Relaxed structures: TiPd2Sn

The outermost plane of Pd on both faces of a (110) film of TiPd2Sn was replaced by Fe, Ni or Pt. The film has 16 atoms in its cell. They relaxed, at the in-plane lattice that an earlier step gave it.

A (110) film of TiPd2Sn, about 9 Å thick, relaxed in PBEsol:
16
Lattice="4.5105 0 0 0 6.3788 0 0 0 19.7656" pbc="T T F"
Sn 2.255 0 6.279
Ti 2.255 3.189 6.552
Pd 0 1.68 6.668
Pd 0 4.699 6.668
Pd 2.255 1.565 8.615
Pd 2.255 4.814 8.615
Ti 0 0 8.752
Sn 0 3.189 8.89
Sn 2.255 0 10.876
Ti 2.255 3.189 11.013
Pd 0 1.624 11.15
Pd 0 4.754 11.15
Pd 2.255 1.509 13.098
Pd 2.255 4.87 13.098
Ti 0 0 13.213
Sn 0 3.189 13.487

A (110) film of TiPd2Sn, about 9 Å thick, relaxed in r2SCAN:
16
Lattice="4.5105 0 0 0 6.3788 0 0 0 19.7656" pbc="T T F"
Sn 2.255 0 6.226
Ti 2.255 3.189 6.513
Pd 0 1.681 6.631
Pd 0 4.698 6.631
Pd 2.255 1.557 8.603
Pd 2.255 4.821 8.603
Ti 0 0 8.736
Sn 0 3.189 8.871
Sn 2.255 0 10.894
Ti 2.255 3.189 11.03
Pd 0 1.632 11.163
Pd 0 4.747 11.163
Pd 2.255 1.509 13.135
Pd 2.255 4.87 13.135
Ti 0 0 13.252
Sn 0 3.189 13.54

A (110) film of TiPd2Sn, about 9 Å thick, with Fe for the outermost Pd, spin-polarized, relaxed in PBEsol (doubtful):
16
Lattice="4.5105 0 0 0 6.3788 0 0 0 20.2121" pbc="T T F"
Sn 2.255 0 6.559
Ti 2.255 3.189 6.902
Fe 0 1.367 7.079
Fe 0 5.012 7.079
Ti 0 0 8.905
Pd 2.255 1.54 8.937
Pd 2.255 4.838 8.937
Sn 0 3.189 8.961
Sn 2.255 0 11.252
Pd 0 1.649 11.275
Ti 2.255 3.189 11.307
Pd 0 4.73 11.275
Fe 2.255 1.822 13.134
Fe 2.255 4.556 13.134
Ti 0 0 13.31
Sn 0 3.189 13.654

A (110) film of TiPd2Sn, about 9 Å thick, with Fe for the outermost Pd, spin-polarized, relaxed in r2SCAN (doubtful):
16
Lattice="4.5105 0 0 0 6.3788 0 0 0 20.2121" pbc="T T F"
Sn 2.255 0 6.435
Ti 2.255 3.189 6.826
Fe 0 1.503 6.876
Fe 0 4.876 6.876
Ti 0 0 8.91
Pd 2.255 1.503 8.897
Pd 2.255 4.876 8.897
Sn 0 3.189 8.969
Sn 2.255 0 11.243
Pd 0 1.686 11.315
Ti 2.255 3.189 11.302
Pd 0 4.693 11.315
Fe 2.255 1.686 13.336
Fe 2.255 4.692 13.336
Ti 0 0 13.386
Sn 0 3.189 13.777

A (110) film of TiPd2Sn, about 9 Å thick, with Ni for the outermost Pd, relaxed in PBEsol:
16
Lattice="4.5105 0 0 0 6.3788 0 0 0 20.2121" pbc="T T F"
Sn 2.255 0 6.554
Ti 2.255 3.189 6.848
Ni 0 1.718 7.08
Ni 0 4.661 7.08
Ti 0 0 8.855
Pd 2.255 1.555 8.857
Pd 2.255 4.824 8.857
Sn 0 3.189 9.121
Sn 2.255 0 11.092
Pd 0 1.634 11.355
Ti 2.255 3.189 11.357
Pd 0 4.744 11.355
Ni 2.255 1.472 13.132
Ni 2.255 4.907 13.132
Ti 0 0 13.364
Sn 0 3.189 13.658

A (110) film of TiPd2Sn, about 9 Å thick, with Ni for the outermost Pd, relaxed in r2SCAN:
16
Lattice="4.5105 0 0 0 6.3788 0 0 0 20.2121" pbc="T T F"
Sn 2.255 0 6.512
Ti 2.255 3.189 6.815
Ni 0 1.717 7.046
Ni 0 4.661 7.046
Ti 0 0 8.834
Pd 2.255 1.544 8.848
Pd 2.255 4.835 8.848
Sn 0 3.189 9.097
Sn 2.255 0 11.115
Pd 0 1.645 11.365
Ti 2.255 3.189 11.378
Pd 0 4.734 11.365
Ni 2.255 1.472 13.166
Ni 2.255 4.907 13.166
Ti 0 0 13.397
Sn 0 3.189 13.7

A (110) film of TiPd2Sn, about 9 Å thick, with Pt for the outermost Pd, relaxed in PBEsol:
16
Lattice="4.5105 0 0 0 6.3788 0 0 0 20.2121" pbc="T T F"
Sn 2.255 0 6.491
Ti 2.255 3.189 6.701
Pt 0 1.721 6.912
Pt 0 4.658 6.912
Pd 2.255 1.605 8.823
Pd 2.255 4.773 8.823
Ti 0 0 8.869
Sn 0 3.189 9.201
Sn 2.255 0 11.011
Ti 2.255 3.189 11.343
Pd 0 1.584 11.389
Pd 0 4.795 11.389
Pt 2.255 1.468 13.3
Pt 2.255 4.911 13.3
Ti 0 0 13.511
Sn 0 3.189 13.721

A (110) film of TiPd2Sn, about 9 Å thick, with Pt for the outermost Pd, relaxed in r2SCAN:
16
Lattice="4.5105 0 0 0 6.3788 0 0 0 20.2121" pbc="T T F"
Sn 2.255 0 6.436
Ti 2.255 3.189 6.678
Pt 0 1.713 6.872
Pt 0 4.666 6.872
Pd 2.255 1.574 8.82
Pd 2.255 4.805 8.82
Ti 0 0 8.853
Sn 0 3.189 9.163
Sn 2.255 0 11.049
Pd 0 1.615 11.392
Ti 2.255 3.189 11.359
Pd 0 4.763 11.392
Pt 2.255 1.476 13.34
Pt 2.255 4.903 13.34
Ti 0 0 13.534
Sn 0 3.189 13.776
